Relaxed structures: P63/mmc Ru(10-10) on R-3c CaCO3(10-14)

7 cells of Ru(10-10) on 2 of CaCO3(10-14), with [1-21-3] along [1-210]; the film is strained by +0.8% and −0.8% in the plane and +0.2% along its normal. The learned potential PET-MAD placed the film on the substrate, for up to three pairs of terminations. DFT then relaxed up to 6 Å on each side of the interface, with the rest of the substrate held and the rest of the film rigid, and the same atoms of each slab alone.

The interface (C24Ca24O72Ru70), relaxed in r2SCAN+rVV10:
190
Lattice="5.0064 0 0 0 16.0887 0 0 0 43.2" pbc="T T F"
O 4.182 1.812 7.343
O 4.182 9.857 7.343
O 0.812 5.827 7.35
O 0.812 13.871 7.35
O 1.251 2.42 7.922
O 3.743 6.442 7.923
O 1.251 10.464 7.922
O 3.743 14.487 7.923
C 4.97 2.534 8.019
C 0.024 6.555 8.019
C 4.97 10.579 8.019
C 0.024 14.6 8.019
Ca 2.519 0.426 8.098
Ca 2.481 4.445 8.099
Ca 2.519 8.471 8.098
Ca 2.481 12.489 8.099
O 4.492 3.443 8.822
O 0.503 7.471 8.816
O 4.492 11.488 8.822
O 0.503 15.515 8.816
O 3.112 0.83 10.293
O 1.89 4.855 10.293
O 3.112 8.874 10.293
O 1.89 12.899 10.293
C 2.493 1.647 11.072
O 1.21 1.677 11.08
Ca 4.998 3.685 11.069
C 2.508 5.67 11.073
O 3.791 5.7 11.082
Ca 0.004 7.705 11.068
O 1.21 9.722 11.08
C 2.493 9.692 11.072
Ca 4.998 11.729 11.069
C 2.508 13.714 11.073
O 3.791 13.744 11.082
Ca 0.004 15.749 11.068
O 3.162 2.425 11.844
O 1.838 6.445 11.846
O 3.162 10.469 11.844
O 1.838 14.49 11.846
O 0.645 3.927 13.317
O 4.361 7.949 13.317
O 0.645 11.971 13.317
O 4.361 15.993 13.317
C 0 0.708 14.094
O 1.291 0.708 14.094
Ca 2.503 2.719 14.094
C 0 4.73 14.094
O 3.716 4.73 14.094
Ca 2.503 6.741 14.094
C 0 8.752 14.094
O 1.291 8.752 14.094
Ca 2.503 10.764 14.094
C 0 12.775 14.094
O 3.716 12.775 14.094
Ca 2.503 14.786 14.094
O 4.361 1.512 14.872
O 0.645 5.534 14.872
O 4.361 9.556 14.872
O 0.645 13.578 14.872
O 1.858 3.021 16.332
O 3.149 7.043 16.332
O 1.858 11.065 16.332
O 3.149 15.087 16.332
Ca 0 1.813 17.109
C 2.503 3.824 17.109
O 3.794 3.824 17.109
Ca 0 5.835 17.109
O 1.212 7.846 17.109
C 2.503 7.846 17.109
Ca 0 9.857 17.109
C 2.503 11.868 17.109
O 3.794 11.868 17.109
Ca 0 13.879 17.109
O 1.212 15.89 17.109
C 2.503 15.89 17.109
O 3.149 0.605 17.887
O 1.858 4.627 17.887
O 3.149 8.649 17.887
O 1.858 12.672 17.887
O 0.728 2.173 19.362
O 4.317 6.122 19.352
O 0.711 10.173 19.382
O 4.352 14.159 19.377
Ca 2.515 0.855 20.118
O 3.733 2.835 20.076
C 0.009 2.907 20.149
Ca 2.466 4.808 20.064
C 0.006 6.89 20.114
O 1.289 6.868 20.057
Ca 2.523 8.869 20.134
O 3.745 10.889 20.125
Ca 2.504 12.876 20.134
O 1.311 14.915 20.112
C 0.025 14.95 20.131
C 0.024 10.923 20.177
O 4.416 7.698 20.926
O 4.427 15.79 20.898
O 0.575 3.708 20.975
O 0.627 11.705 21.003
O 3.069 5.015 22.216
O 3.175 13.187 22.35
O 2.002 1.243 22.361
O 2.022 9.055 22.431
C 2.577 5.859 23.036
Ca 0.123 0.126 23.097
C 2.589 2.096 23.126
O 1.336 6.126 23.058
Ca 0.027 8.081 23.142
C 2.558 9.995 23.132
O 3.819 10.163 23.112
C 2.632 14.089 23.088
O 1.363 14.214 23.119
O 3.862 2.144 23.172
Ca 4.987 4.194 23.274
Ca 0.048 12.182 23.288
O 1.851 2.897 23.831
O 1.786 10.764 23.841
O 3.414 14.86 23.782
O 3.429 6.413 23.859
Ru 3.971 15.015 25.923
Ru 0.416 1.256 26.04
Ru 1.89 3.486 25.966
Ru 3.337 5.888 25.974
Ru 1.175 10.425 25.979
Ru 2.564 12.721 26.048
Ru 4.734 8.159 26.098
Ru 2.938 1.219 26.706
Ru 4.381 3.561 26.7
Ru 0.821 5.841 26.697
Ru 2.236 8.145 26.712
Ru 3.687 10.441 26.711
Ru 0.063 12.741 26.692
Ru 1.463 15.04 26.697
Ru 4.726 0.099 28.222
Ru 1.164 2.405 28.239
Ru 2.589 4.683 28.203
Ru 1.874 11.591 28.229
Ru 3.275 13.873 28.219
Ru 4.018 6.98 28.258
Ru 0.445 9.287 28.252
Ru 2.228 0.086 28.988
Ru 3.661 2.397 28.989
Ru 0.087 4.692 28.988
Ru 1.518 6.977 28.996
Ru 2.944 9.292 28.999
Ru 4.376 11.585 29
Ru 0.781 13.89 28.994
Ru 0.44 1.242 30.582
Ru 1.871 3.535 30.576
Ru 3.303 5.842 30.582
Ru 4.73 8.135 30.593
Ru 1.157 10.438 30.582
Ru 2.583 12.739 30.573
Ru 4.01 15.034 30.582
Ru 2.942 1.244 31.338
Ru 4.373 3.542 31.338
Ru 0.797 5.84 31.338
Ru 2.227 8.139 31.338
Ru 3.658 10.437 31.338
Ru 0.082 12.736 31.338
Ru 1.512 15.034 31.338
Ru 4.73 0.093 32.922
Ru 1.154 2.391 32.922
Ru 2.584 4.69 32.922
Ru 4.015 6.988 32.922
Ru 0.439 9.287 32.922
Ru 1.869 11.585 32.922
Ru 3.3 13.883 32.922
Ru 2.228 0.092 33.693
Ru 3.659 2.39 33.693
Ru 0.083 4.689 33.693
Ru 1.513 6.987 33.693
Ru 2.944 9.285 33.693
Ru 4.374 11.584 33.693
Ru 0.798 13.882 33.693
Ru 0.44 1.241 35.217
Ru 1.87 3.54 35.217
Ru 3.301 5.838 35.217
Ru 4.731 8.137 35.217
Ru 1.155 10.435 35.217
Ru 2.586 12.733 35.217
Ru 4.016 15.032 35.217
Ru 2.941 1.245 35.882
Ru 4.372 3.543 35.882
Ru 0.795 5.842 35.882
Ru 2.226 8.14 35.882
Ru 3.656 10.439 35.882
Ru 0.08 12.737 35.882
Ru 1.511 15.035 35.882

The strained slab of P63/mmc Ru(10-10) alone (Ru70), relaxed in r2SCAN+rVV10:
70
Lattice="5.0064 0 0 0 16.0887 0 0 0 23.04" pbc="T T F"
Ru 0.451 1.238 6.581
Ru 1.881 3.536 6.581
Ru 3.311 5.835 6.581
Ru 4.742 8.133 6.58
Ru 1.166 10.431 6.581
Ru 2.596 12.73 6.58
Ru 4.027 15.028 6.581
Ru 2.954 1.237 7.256
Ru 4.385 3.536 7.256
Ru 0.808 5.834 7.256
Ru 2.239 8.133 7.256
Ru 3.669 10.431 7.256
Ru 0.093 12.729 7.256
Ru 1.524 15.028 7.256
Ru 4.743 0.089 8.797
Ru 1.167 2.387 8.797
Ru 2.597 4.686 8.797
Ru 4.027 6.984 8.797
Ru 0.451 9.282 8.797
Ru 1.882 11.581 8.797
Ru 3.312 13.879 8.797
Ru 2.239 0.089 9.557
Ru 3.67 2.388 9.557
Ru 0.093 4.686 9.557
Ru 1.524 6.984 9.557
Ru 2.954 9.283 9.557
Ru 4.385 11.581 9.557
Ru 0.809 13.88 9.557
Ru 0.451 1.238 11.138
Ru 1.881 3.536 11.138
Ru 3.312 5.835 11.138
Ru 4.742 8.133 11.138
Ru 1.166 10.431 11.138
Ru 2.596 12.73 11.138
Ru 4.027 15.028 11.138
Ru 2.954 1.238 11.898
Ru 4.385 3.537 11.898
Ru 0.808 5.835 11.898
Ru 2.239 8.133 11.898
Ru 3.669 10.432 11.898
Ru 0.093 12.73 11.898
Ru 1.524 15.029 11.898
Ru 4.742 0.088 13.482
Ru 1.166 2.386 13.482
Ru 2.596 4.684 13.482
Ru 4.027 6.983 13.482
Ru 0.451 9.281 13.482
Ru 1.881 11.58 13.482
Ru 3.312 13.878 13.482
Ru 2.24 0.086 14.253
Ru 3.671 2.385 14.253
Ru 0.095 4.683 14.253
Ru 1.525 6.982 14.253
Ru 2.955 9.28 14.253
Ru 4.386 11.578 14.253
Ru 0.81 13.877 14.253
Ru 0.452 1.236 15.777
Ru 1.882 3.535 15.777
Ru 3.313 5.833 15.777
Ru 4.743 8.131 15.777
Ru 1.167 10.43 15.777
Ru 2.597 12.728 15.777
Ru 4.028 15.027 15.777
Ru 2.953 1.24 16.442
Ru 4.383 3.538 16.442
Ru 0.807 5.837 16.442
Ru 2.238 8.135 16.442
Ru 3.668 10.433 16.442
Ru 0.092 12.732 16.442
Ru 1.522 15.03 16.442
